Relaxed surfaces of La2Si3 (Cmcm)

Miller indices refer to the conventional cell with roughly a = 4.4 Å, b = 26.0 Å, c = 4.0 Å. A slab's termination, or an adsorbate's site, needn't be the most stable one. Unless it was free, the lattice is the bulk crystal's, which may come from another functional.

A (010) slab with N added as an adsorbate (8 La, 1 N and 12 Si atoms), relaxed in RPBE with the first 12 atoms held:
21
Lattice="4.083 4.5572 0 -4.083 4.5572 0 0 0 25.8851" pbc="T T F"
La -1.021 4.557 6.608
La 3.062 4.557 6.608
Si 1.021 2.279 7.303
Si 1.021 6.836 7.303
Si -1.021 2.279 8.677
Si -1.021 6.836 8.677
La -3.062 4.557 9.935
La 1.021 4.557 9.935
Si -1.021 2.279 11.085
Si -1.021 6.836 11.085
Si 1.021 2.279 12.3
Si 1.021 6.836 12.3
La -1.021 4.5 13.386
La 3.062 4.627 13.423
Si 1.175 2.299 14.751
Si 0.867 6.857 14.751
Si -1.021 2.291 15.865
Si -1.021 6.994 16.819
La -2.979 4.639 16.867
La 0.937 4.639 16.867
N -1.021 5.523 17.716

A (010) slab (8 La and 12 Si atoms), relaxed in RPBE with the first 12 atoms held:
20
Lattice="4.083 4.5572 0 -4.083 4.5572 0 0 0 25.8851" pbc="T T F"
La -1.021 4.557 6.608
La 3.062 4.557 6.608
Si 1.021 2.279 7.303
Si 1.021 6.836 7.303
Si -1.021 2.279 8.677
Si -1.021 6.836 8.677
La -3.062 4.557 9.935
La 1.021 4.557 9.935
Si -1.021 2.279 11.085
Si -1.021 6.836 11.085
Si 1.021 2.279 12.3
Si 1.021 6.836 12.3
La -1.021 4.557 13.447
La 3.062 4.559 13.447
Si 1.025 2.281 14.706
Si 1.016 6.838 14.706
Si -1.021 2.281 16.082
Si -1.021 6.838 16.098
La -3.063 4.559 16.772
La 1.021 4.559 16.772
